Relaxed structures from a DFT study of interstitial B at the coincidence interface of B20 CoSi(001) with Ti-terminated TiN(111)

They can include metastable forms and reference structures, such as a clean host or a free molecule. Learned potentials proposed many of the starting structures, and made any amorphous part.

A slab (BCo72N45Si72Ti60, net moment 9.3 μB), relaxed in r2SCAN with the first 54 atoms held:
250
Lattice="8.7644 0 0 -4.3822 13.1466 0 0 0 34.04" pbc="T T F"
N 2.917 3.534 12.516
N 0.014 3.611 12.501
N -1.472 6.168 12.519
N 1.44 6.208 12.533
N 4.38 0.949 12.618
N 1.45 0.997 12.553
N 7.294 0.954 12.572
N 5.823 3.569 12.569
N 4.365 6.162 12.551
N -0.006 8.824 12.609
N 2.901 8.774 12.597
N 5.819 8.817 12.614
N -1.475 11.44 12.634
N 4.403 11.509 12.608
N 1.457 11.472 12.668
Ti 7.329 2.768 13.596
Ti 2.895 5.268 13.582
Ti 2.973 10.552 13.641
Ti 0.004 0.122 13.714
Ti 2.877 0.099 13.688
Ti -0.015 5.352 13.735
Ti -1.472 7.897 13.672
Ti 5.854 0.094 13.85
Ti 4.371 2.693 13.777
Ti 1.453 2.789 13.754
Ti 5.835 5.296 13.75
Ti 1.444 7.903 13.841
Ti 4.337 7.865 13.765
Ti -2.953 10.542 13.784
Ti -0.01 10.596 13.877
Si 2.731 1.835 15.731
Co -0.924 4.048 15.664
Co 3.558 4.154 15.66
Si 2.69 6.474 15.738
Si 6.923 1.785 15.807
Si -1.687 6.347 15.753
Co -0.784 8.612 15.798
Co 3.519 8.699 15.791
Co -0.718 12.825 15.825
Co 3.406 12.785 15.813
Si -1.666 10.73 15.935
Si 2.469 10.727 15.968
Si 1.313 4.169 16.13
Si -3.056 12.839 16.119
Si 5.69 4.057 16.34
Si 5.723 8.518 16.328
Co 0.435 1.923 16.429
Co 0.453 6.366 16.543
Co 4.849 6.366 16.525
Si 1.326 8.508 16.544
Co 4.838 10.729 16.612
Si 1.307 12.811 16.645
Co 4.795 1.92 16.656
Co 0.402 10.696 16.824
Ti -0.01 0.081 6.524
Ti 2.912 0.08 6.526
Ti 5.834 0.082 6.527
Ti 1.45 2.716 6.505
Ti 4.373 2.715 6.508
Ti 7.296 2.717 6.509
Ti -0.011 5.357 6.502
Ti 2.911 5.357 6.504
Ti 5.834 5.36 6.505
Ti -1.471 7.991 6.519
Ti 1.449 7.992 6.52
Ti 4.373 7.991 6.52
Ti -2.931 10.608 6.531
Ti -0.011 10.608 6.533
Ti 2.912 10.61 6.535
N -0.01 1.831 7.634
N 2.915 1.831 7.635
N 5.833 1.831 7.637
N -1.473 4.468 7.623
N 1.453 4.468 7.624
N 4.372 4.469 7.623
N -0.011 7.105 7.639
N 2.912 7.104 7.637
N 5.832 7.106 7.641
N -1.471 9.73 7.661
N 1.451 9.73 7.662
N 4.371 9.729 7.66
N 2.91 12.35 7.658
N -2.928 12.35 7.657
N -0.009 12.35 7.659
Ti -0.013 3.582 8.833
Ti 2.917 3.58 8.838
Ti 5.831 3.575 8.835
Ti -1.472 6.214 8.844
Ti 1.453 6.214 8.833
Ti 4.37 6.211 8.841
Ti 4.372 0.946 8.862
Ti 7.293 0.949 8.857
Ti 1.454 0.953 8.853
Ti -2.93 8.847 8.874
Ti -0.011 8.845 8.874
Ti 2.909 8.843 8.872
Ti -1.464 11.472 8.884
Ti 1.45 11.469 8.882
Ti 4.372 11.471 8.874
N -0.009 0.074 10.124
N 2.92 0.064 10.125
N 5.829 0.068 10.136
N 1.456 2.704 10.092
N 4.378 2.697 10.097
N 7.29 2.704 10.094
N -0.01 5.345 10.091
N 2.914 5.334 10.084
N 5.83 5.337 10.091
N -1.475 7.966 10.12
N 1.447 7.971 10.124
N 4.372 7.966 10.118
N -2.929 10.59 10.139
N 2.908 10.589 10.14
N -0.009 10.589 10.151
Ti 0.006 1.829 11.339
Ti 1.438 4.448 11.305
Ti 4.392 4.443 11.346
Ti -1.482 4.471 11.341
Ti 2.917 1.825 11.356
Ti 5.827 1.812 11.358
Ti -0.004 7.092 11.362
Ti 2.906 7.094 11.361
Ti 5.819 7.078 11.368
Ti -1.464 9.723 11.417
Ti 1.437 9.722 11.421
Ti 4.372 9.714 11.395
Ti -2.937 12.325 11.366
Ti 0.008 12.326 11.438
Ti 2.908 12.355 11.401
Co 2.559 0.956 17.847
Co -1.783 5.376 17.843
Co 2.593 5.377 17.804
Co 7.02 0.996 17.943
Si -0.876 3.224 17.877
Si 3.454 3.244 17.881
Si -0.892 7.612 17.943
Si 3.506 7.629 17.929
Co -1.811 9.732 17.967
Co 2.615 9.761 18.012
Si -0.924 12.004 18.042
Si 3.508 11.984 18.013
Si 0.464 1.036 18.703
Si 0.473 5.406 18.674
Si 4.841 5.408 18.675
Si 4.835 1.044 18.778
Co 1.344 3.16 18.755
Co 5.739 3.175 18.784
Co 1.357 7.543 18.813
Co 5.727 7.537 18.802
Si 4.841 9.793 18.777
Si 0.468 9.78 18.86
Co -3.042 11.928 18.861
Co 1.355 11.944 18.904
Co -0.847 4.102 20.038
Co 3.519 4.101 20.033
Si 2.642 1.865 20.119
Si 7.046 1.872 20.138
Si -1.725 6.223 20.116
Si 2.661 6.227 20.109
Co -0.866 8.454 20.112
Co 3.534 8.46 20.11
Co -0.869 12.878 20.127
Co 3.545 12.875 20.127
Si -1.735 10.611 20.192
Si 2.669 10.621 20.205
Si 1.285 4.051 20.914
Si 5.668 4.053 20.919
Co 0.42 1.915 20.996
Co 4.791 1.914 20.997
Co 0.414 6.28 20.984
Co 4.794 6.278 20.984
Si 1.293 8.411 20.979
Si 5.67 8.413 20.972
Co 4.803 10.663 21.048
Si -3.101 12.815 20.986
Si 1.281 12.816 21
Co 0.409 10.662 21.052
Co 2.601 0.995 22.284
Co 6.99 0.993 22.284
Si -0.906 3.235 22.31
Si 3.473 3.231 22.305
Co -1.778 5.366 22.266
Co 2.601 5.362 22.259
Si -0.906 7.598 22.346
Si 3.483 7.6 22.346
Co -1.787 9.739 22.322
Co 2.608 9.74 22.32
Si -0.909 11.99 22.362
Si 3.479 11.987 22.367
Si 0.46 1.042 23.141
Si 4.848 1.04 23.142
Si 0.457 5.417 23.125
Si 4.852 5.41 23.119
Co 1.329 3.184 23.176
Co 5.719 3.179 23.179
Co 1.328 7.557 23.217
Co 5.714 7.563 23.224
Si 0.47 9.793 23.177
Si 4.846 9.798 23.197
Co -3.048 11.941 23.235
Co 1.341 11.935 23.231
Co 3.541 4.095 24.444
Si 2.651 1.876 24.526
Si 7.027 1.868 24.538
Co -0.858 4.112 24.463
Si -1.736 6.247 24.544
Si 2.632 6.204 24.501
Co -0.853 8.491 24.501
Co 3.527 8.473 24.512
Co -0.834 12.88 24.486
Co 3.543 12.874 24.497
Si -1.731 10.634 24.576
Si 2.661 10.622 24.612
Si 1.257 4.034 25.325
Si 5.665 4.033 25.346
Co 4.793 6.238 25.343
Co 0.395 1.907 25.352
Co 4.786 1.893 25.359
Co 0.384 6.279 25.375
Si 1.274 8.433 25.384
Si 5.642 8.436 25.418
Co 0.419 10.645 25.399
Si -3.096 12.842 25.355
Si 1.294 12.814 25.369
Co 4.788 10.669 25.458
Co 2.659 0.996 26.631
Co 7.029 0.976 26.648
Co 2.598 5.281 26.613
Co -1.764 5.357 26.658
Si 3.398 7.364 26.71
Co -1.734 9.744 26.674
Co 2.66 9.643 26.78
Si -0.876 3.208 26.906
Si 3.516 3.185 26.909
Si -0.819 12.008 26.909
Si -0.918 7.577 26.957
Si 3.559 12.013 26.964
Si 0.497 1.035 27.528
Si 4.893 0.968 27.528
Co 5.702 3.131 27.478
Co 1.313 3.16 27.469
Si 0.47 5.341 27.525
Si 4.851 5.294 27.526
Co 1.289 7.517 27.507
Co 1.352 11.901 27.491
Co -2.981 12.083 27.501
Co 5.565 7.518 27.556
Si 0.46 9.731 27.561
Si 5.119 10.052 27.823
B 3.879 8.648 28.043

A slab (BCo72N45Si72Ti60, net moment 9.7 μB), relaxed in r2SCAN with the first 54 atoms held:
250
Lattice="8.7644 0 0 -4.3822 13.1466 0 0 0 34.04" pbc="T T F"
N 2.917 3.534 12.516
N 0.014 3.611 12.501
N -1.472 6.168 12.519
N 1.44 6.208 12.533
N 4.38 0.949 12.618
N 1.45 0.997 12.553
N 7.294 0.954 12.572
N 5.823 3.569 12.569
N 4.365 6.162 12.551
N -0.006 8.824 12.609
N 2.901 8.774 12.597
N 5.819 8.817 12.614
N -1.475 11.44 12.634
N 4.403 11.509 12.608
N 1.457 11.472 12.668
Ti 7.329 2.768 13.596
Ti 2.895 5.268 13.582
Ti 2.973 10.552 13.641
Ti 0.004 0.122 13.714
Ti 2.877 0.099 13.688
Ti -0.015 5.352 13.735
Ti -1.472 7.897 13.672
Ti 5.854 0.094 13.85
Ti 4.371 2.693 13.777
Ti 1.453 2.789 13.754
Ti 5.835 5.296 13.75
Ti 1.444 7.903 13.841
Ti 4.337 7.865 13.765
Ti -2.953 10.542 13.784
Ti -0.01 10.596 13.877
Si 2.731 1.835 15.731
Co -0.924 4.048 15.664
Co 3.558 4.154 15.66
Si 2.69 6.474 15.738
Si 6.923 1.785 15.807
Si -1.687 6.347 15.753
Co -0.784 8.612 15.798
Co 3.519 8.699 15.791
Co -0.718 12.825 15.825
Co 3.406 12.785 15.813
Si -1.666 10.73 15.935
Si 2.469 10.727 15.968
Si 1.313 4.169 16.13
Si -3.056 12.839 16.119
Si 5.69 4.057 16.34
Si 5.723 8.518 16.328
Co 0.435 1.923 16.429
Co 0.453 6.366 16.543
Co 4.849 6.366 16.525
Si 1.326 8.508 16.544
Co 4.838 10.729 16.612
Si 1.307 12.811 16.645
Co 4.795 1.92 16.656
Co 0.402 10.696 16.824
Ti -0.01 0.081 6.525
Ti 2.912 0.08 6.527
Ti 5.834 0.082 6.527
Ti 1.451 2.716 6.506
Ti 4.373 2.715 6.508
Ti 7.296 2.717 6.51
Ti -0.01 5.357 6.502
Ti 2.911 5.357 6.504
Ti 5.835 5.36 6.505
Ti -1.471 7.991 6.52
Ti 1.449 7.992 6.52
Ti 4.374 7.991 6.52
Ti -2.931 10.608 6.531
Ti -0.011 10.608 6.534
Ti 2.912 10.61 6.536
N -0.01 1.831 7.635
N 2.915 1.831 7.636
N 5.833 1.831 7.638
N -1.472 4.468 7.623
N 1.453 4.468 7.624
N 4.373 4.469 7.624
N -0.011 7.105 7.639
N 2.912 7.104 7.637
N 5.833 7.106 7.642
N -1.47 9.73 7.661
N 1.451 9.73 7.662
N 4.371 9.729 7.66
N 2.91 12.35 7.658
N -2.928 12.35 7.658
N -0.009 12.35 7.66
Ti -0.012 3.582 8.833
Ti 2.917 3.58 8.838
Ti 5.832 3.575 8.835
Ti -1.471 6.214 8.844
Ti 1.453 6.214 8.834
Ti 4.37 6.211 8.841
Ti 4.373 0.946 8.862
Ti 7.293 0.949 8.858
Ti 1.454 0.953 8.853
Ti -2.93 8.847 8.875
Ti -0.011 8.845 8.874
Ti 2.909 8.843 8.872
Ti -1.464 11.472 8.884
Ti 1.45 11.469 8.883
Ti 4.373 11.471 8.874
N -0.009 0.074 10.124
N 2.921 0.064 10.126
N 5.829 0.068 10.136
N 1.457 2.704 10.092
N 4.378 2.697 10.097
N 7.291 2.704 10.094
N -0.01 5.345 10.091
N 2.914 5.334 10.084
N 5.83 5.337 10.091
N -1.475 7.966 10.121
N 1.448 7.971 10.124
N 4.372 7.966 10.118
N -2.929 10.59 10.139
N 2.908 10.589 10.14
N -0.009 10.589 10.151
Ti 0.006 1.829 11.339
Ti 1.438 4.448 11.306
Ti 4.392 4.443 11.346
Ti -1.482 4.471 11.341
Ti 2.917 1.825 11.356
Ti 5.827 1.812 11.358
Ti -0.004 7.092 11.362
Ti 2.906 7.094 11.361
Ti 5.819 7.078 11.368
Ti -1.464 9.723 11.417
Ti 1.437 9.722 11.421
Ti 4.372 9.714 11.395
Ti -2.937 12.325 11.366
Ti 0.008 12.326 11.438
Ti 2.908 12.355 11.401
Co 2.559 0.957 17.847
Co -1.782 5.375 17.844
Co 2.593 5.376 17.804
Co 7.019 0.997 17.944
Si -0.875 3.224 17.879
Si 3.455 3.244 17.883
Si -0.891 7.611 17.942
Si 3.507 7.627 17.928
Co -1.81 9.732 17.966
Co 2.616 9.761 18.011
Si -0.923 12.005 18.041
Si 3.509 11.985 18.012
Si 0.465 1.039 18.704
Si 0.474 5.404 18.676
Si 4.842 5.406 18.677
Si 4.835 1.046 18.779
Co 1.344 3.16 18.758
Co 5.74 3.176 18.786
Co 1.358 7.54 18.813
Co 5.73 7.534 18.801
Si 4.842 9.792 18.774
Si 0.469 9.78 18.858
Co -3.042 11.93 18.86
Co 1.355 11.947 18.903
Co -0.843 4.101 20.044
Co 3.518 4.1 20.036
Si 2.641 1.867 20.124
Si 7.046 1.875 20.14
Si -1.722 6.22 20.119
Si 2.663 6.224 20.113
Co -0.861 8.451 20.11
Co 3.537 8.458 20.107
Co -0.872 12.881 20.125
Co 3.545 12.879 20.125
Si -1.733 10.611 20.187
Si 2.669 10.622 20.198
Si 1.29 4.048 20.925
Si 5.666 4.052 20.924
Co 0.422 1.917 21.003
Co 4.786 1.916 20.999
Co 0.421 6.275 20.99
Co 4.796 6.272 20.983
Si 1.296 8.407 20.976
Si 5.673 8.409 20.966
Co 0.41 10.665 21.048
Co 4.802 10.664 21.038
Si -3.101 12.819 20.986
Si 1.279 12.822 20.996
Co 2.601 0.998 22.293
Co 6.987 0.997 22.284
Si -0.905 3.233 22.314
Si 3.469 3.233 22.322
Co -1.775 5.362 22.267
Co 2.604 5.363 22.271
Si -0.899 7.591 22.343
Si 3.486 7.592 22.343
Co -1.779 9.736 22.309
Co 2.606 9.737 22.31
Si -0.91 11.994 22.36
Si 3.482 11.993 22.356
Si 4.835 1.043 23.147
Si 0.471 5.412 23.14
Si 4.848 5.411 23.133
Si 0.467 1.05 23.155
Co 1.336 3.187 23.204
Co 5.706 3.179 23.183
Co 1.34 7.548 23.218
Co 5.72 7.549 23.211
Si 0.47 9.792 23.169
Si 4.854 9.791 23.167
Co -3.046 11.945 23.224
Co 1.334 11.947 23.221
Si 7.015 1.86 24.519
Co -0.862 4.09 24.464
Co 3.531 4.108 24.471
Si -1.726 6.235 24.546
Co -0.838 8.48 24.492
Co 3.545 8.478 24.493
Co -0.848 12.876 24.497
Co 3.546 12.875 24.484
Si 2.64 1.875 24.558
Si 2.65 6.231 24.562
Si -1.73 10.624 24.565
Si 2.654 10.626 24.559
Si 5.665 4.038 25.339
Co 0.38 1.901 25.389
Co 4.772 1.9 25.372
Si 1.24 4.042 25.393
Co 4.792 6.248 25.378
Co 0.404 6.267 25.382
Si 1.291 8.426 25.372
Si 5.672 8.41 25.372
Co 4.789 10.647 25.386
Co 0.405 10.657 25.387
Si -3.095 12.811 25.373
Si 1.282 12.813 25.366
B 7.691 3.107 26.333
Co 7.034 0.97 26.61
Co 2.649 0.978 26.669
Co -1.691 5.289 26.651
Co 2.64 5.305 26.665
Co -1.734 9.714 26.663
Co 2.654 9.725 26.661
Si -0.849 7.57 26.931
Si 3.53 7.562 26.919
Si -0.869 11.965 26.919
Si 3.513 11.963 26.904
Si 3.533 3.185 26.991
Co 5.862 3.115 27.41
Si 0.483 0.942 27.519
Si 4.905 0.995 27.527
Co 1.207 3.125 27.509
Si 4.917 5.293 27.53
Co 1.348 7.544 27.494
Co 5.719 7.483 27.485
Si 0.511 9.733 27.543
Si 4.892 9.704 27.54
Co -3.063 11.894 27.498
Co 1.322 11.919 27.499
Si 0.523 5.419 27.59
Si -0.903 3.537 28.374

A slab (BCo72N45Si72Ti60, net moment 6.8 μB), relaxed in r2SCAN with the first 54 atoms held:
250
Lattice="8.7644 0 0 -4.3822 13.1466 0 0 0 34.04" pbc="T T F"
N 2.917 3.534 12.516
N 0.014 3.611 12.501
N -1.472 6.168 12.519
N 1.44 6.208 12.533
N 4.38 0.949 12.618
N 1.45 0.997 12.553
N 7.294 0.954 12.572
N 5.823 3.569 12.569
N 4.365 6.162 12.551
N -0.006 8.824 12.609
N 2.901 8.774 12.597
N 5.819 8.817 12.614
N -1.475 11.44 12.634
N 4.403 11.509 12.608
N 1.457 11.472 12.668
Ti 7.329 2.768 13.596
Ti 2.895 5.268 13.582
Ti 2.973 10.552 13.641
Ti 0.004 0.122 13.714
Ti 2.877 0.099 13.688
Ti -0.015 5.352 13.735
Ti -1.472 7.897 13.672
Ti 5.854 0.094 13.85
Ti 4.371 2.693 13.777
Ti 1.453 2.789 13.754
Ti 5.835 5.296 13.75
Ti 1.444 7.903 13.841
Ti 4.337 7.865 13.765
Ti -2.953 10.542 13.784
Ti -0.01 10.596 13.877
Si 2.731 1.835 15.731
Co -0.924 4.048 15.664
Co 3.558 4.154 15.66
Si 2.69 6.474 15.738
Si 6.923 1.785 15.807
Si -1.687 6.347 15.753
Co -0.784 8.612 15.798
Co 3.519 8.699 15.791
Co -0.718 12.825 15.825
Co 3.406 12.785 15.813
Si -1.666 10.73 15.935
Si 2.469 10.727 15.968
Si 1.313 4.169 16.13
Si -3.056 12.839 16.119
Si 5.69 4.057 16.34
Si 5.723 8.518 16.328
Co 0.435 1.923 16.429
Co 0.453 6.366 16.543
Co 4.849 6.366 16.525
Si 1.326 8.508 16.544
Co 4.838 10.729 16.612
Si 1.307 12.811 16.645
Co 4.795 1.92 16.656
Co 0.402 10.696 16.824
Ti -0.01 0.08 6.525
Ti 2.912 0.08 6.527
Ti 5.834 0.082 6.527
Ti 1.45 2.716 6.506
Ti 4.373 2.714 6.508
Ti 7.296 2.717 6.51
Ti -0.011 5.357 6.502
Ti 2.911 5.357 6.504
Ti 5.834 5.36 6.505
Ti -1.471 7.991 6.52
Ti 1.449 7.992 6.52
Ti 4.373 7.991 6.521
Ti -2.931 10.608 6.531
Ti -0.011 10.607 6.534
Ti 2.913 10.61 6.536
N -0.01 1.831 7.635
N 2.915 1.831 7.636
N 5.833 1.831 7.638
N -1.473 4.468 7.623
N 1.453 4.469 7.624
N 4.373 4.468 7.624
N -0.011 7.105 7.639
N 2.912 7.105 7.637
N 5.833 7.106 7.642
N -1.471 9.73 7.661
N 1.451 9.73 7.662
N 4.371 9.729 7.66
N 2.91 12.35 7.658
N -2.928 12.35 7.658
N -0.009 12.35 7.66
Ti -0.013 3.582 8.833
Ti 2.917 3.58 8.838
Ti 5.832 3.575 8.835
Ti -1.472 6.214 8.845
Ti 1.453 6.214 8.834
Ti 4.37 6.211 8.841
Ti 4.373 0.946 8.862
Ti 7.293 0.949 8.858
Ti 1.454 0.953 8.853
Ti -2.93 8.847 8.875
Ti -0.011 8.845 8.874
Ti 2.909 8.843 8.872
Ti -1.464 11.472 8.885
Ti 1.45 11.469 8.883
Ti 4.373 11.471 8.874
N -0.009 0.074 10.124
N 2.92 0.064 10.126
N 5.829 0.068 10.136
N 1.457 2.704 10.092
N 4.378 2.697 10.097
N 7.29 2.704 10.094
N -0.01 5.345 10.091
N 2.914 5.334 10.084
N 5.83 5.337 10.091
N -1.475 7.966 10.121
N 1.448 7.971 10.124
N 4.372 7.966 10.119
N -2.929 10.59 10.14
N 2.908 10.589 10.141
N -0.009 10.589 10.152
Ti 0.006 1.829 11.339
Ti 1.438 4.448 11.306
Ti 4.392 4.443 11.346
Ti -1.482 4.471 11.341
Ti 2.917 1.825 11.356
Ti 5.827 1.812 11.358
Ti -0.004 7.092 11.363
Ti 2.906 7.094 11.361
Ti 5.819 7.078 11.369
Ti -1.464 9.723 11.417
Ti 1.437 9.722 11.421
Ti 4.372 9.714 11.395
Ti -2.937 12.325 11.366
Ti 0.008 12.326 11.438
Ti 2.908 12.355 11.401
Co 2.559 0.957 17.847
Co -1.782 5.375 17.843
Co 2.593 5.377 17.804
Co 7.02 0.997 17.944
Si -0.875 3.224 17.878
Si 3.455 3.244 17.882
Si -0.892 7.611 17.943
Si 3.506 7.628 17.928
Co -1.812 9.732 17.966
Co 2.615 9.761 18.012
Si -0.924 12.004 18.041
Si 3.508 11.984 18.013
Si 0.465 1.038 18.704
Si 0.474 5.405 18.675
Si 4.842 5.407 18.675
Si 4.835 1.045 18.779
Co 1.345 3.16 18.757
Co 5.74 3.175 18.785
Co 1.357 7.541 18.813
Co 5.728 7.536 18.802
Si 4.841 9.793 18.776
Si 0.468 9.78 18.859
Co -3.042 11.928 18.86
Co 1.354 11.945 18.904
Co -0.843 4.102 20.041
Co 3.52 4.1 20.034
Si 2.643 1.867 20.122
Si 7.047 1.873 20.14
Si -1.724 6.222 20.117
Si 2.662 6.225 20.112
Co -0.865 8.452 20.111
Co 3.534 8.46 20.108
Co -0.871 12.879 20.125
Co 3.544 12.876 20.125
Si -1.736 10.61 20.191
Si 2.668 10.622 20.201
Si 1.29 4.049 20.92
Si 5.668 4.053 20.921
Co 0.422 1.915 20.999
Co 4.791 1.915 20.999
Co 0.417 6.277 20.987
Co 4.795 6.274 20.982
Si 1.294 8.411 20.976
Si 5.67 8.413 20.969
Co 4.801 10.664 21.043
Si -3.101 12.816 20.986
Si 1.278 12.819 20.997
Co 0.406 10.662 21.05
Co 2.604 0.996 22.287
Co 6.989 0.995 22.285
Si -0.9 3.236 22.313
Si 3.475 3.232 22.316
Co -1.777 5.364 22.268
Co 2.607 5.362 22.267
Si -0.903 7.594 22.343
Si 3.485 7.598 22.342
Co -1.787 9.737 22.32
Co 2.603 9.743 22.317
Si -0.916 11.988 22.36
Si 3.479 11.991 22.36
Si 0.469 1.041 23.143
Si 4.843 1.043 23.148
Si 0.471 5.413 23.129
Si 4.849 5.411 23.13
Co 1.34 3.182 23.188
Co 5.716 3.183 23.18
Co 1.339 7.551 23.207
Co 5.71 7.554 23.21
Si 0.463 9.791 23.177
Si 4.845 9.804 23.19
Co -3.048 11.941 23.235
Co 1.33 11.943 23.224
Si 7.032 1.883 24.52
Co -0.841 4.109 24.461
Co 3.539 4.098 24.469
Si -1.73 6.242 24.54
Si 2.653 6.234 24.542
Co -0.848 8.472 24.492
Co 3.546 8.476 24.497
Co -0.84 12.866 24.485
Co 3.537 12.884 24.496
Si 2.65 1.86 24.552
Si -1.741 10.621 24.587
Si 2.642 10.627 24.581
Si 1.286 4.044 25.348
Si 5.664 4.029 25.348
Co 0.413 1.905 25.351
Co 4.78 1.879 25.375
Co 0.404 6.263 25.368
Co 4.788 6.255 25.363
Si 1.283 8.408 25.362
Si 5.676 8.416 25.367
Co 0.414 10.664 25.391
Co 4.742 10.666 25.449
Si -3.112 12.803 25.374
Si 1.286 12.805 25.363
B 3.604 12.313 26.541
Co 7.055 0.974 26.596
Co -1.742 5.322 26.633
Co 2.644 5.324 26.645
Co 2.637 0.915 26.661
Co -1.742 9.735 26.687
Co 2.646 9.674 26.675
Si -0.859 3.198 26.898
Si 3.519 3.171 26.917
Si 3.512 7.527 26.916
Si -0.873 7.56 26.906
Si -0.844 11.943 26.998
Co 1.492 11.876 27.427
Si 4.926 0.912 27.532
Si 0.471 0.999 27.523
Co 1.33 3.138 27.477
Co 5.71 3.107 27.475
Si 0.496 5.331 27.527
Si 4.882 5.307 27.521
Co 1.305 7.503 27.499
Co 5.712 7.465 27.481
Si 0.487 9.729 27.523
Co -3.218 11.938 27.514
Si 4.897 9.605 27.561
Si 3.444 11.335 28.375
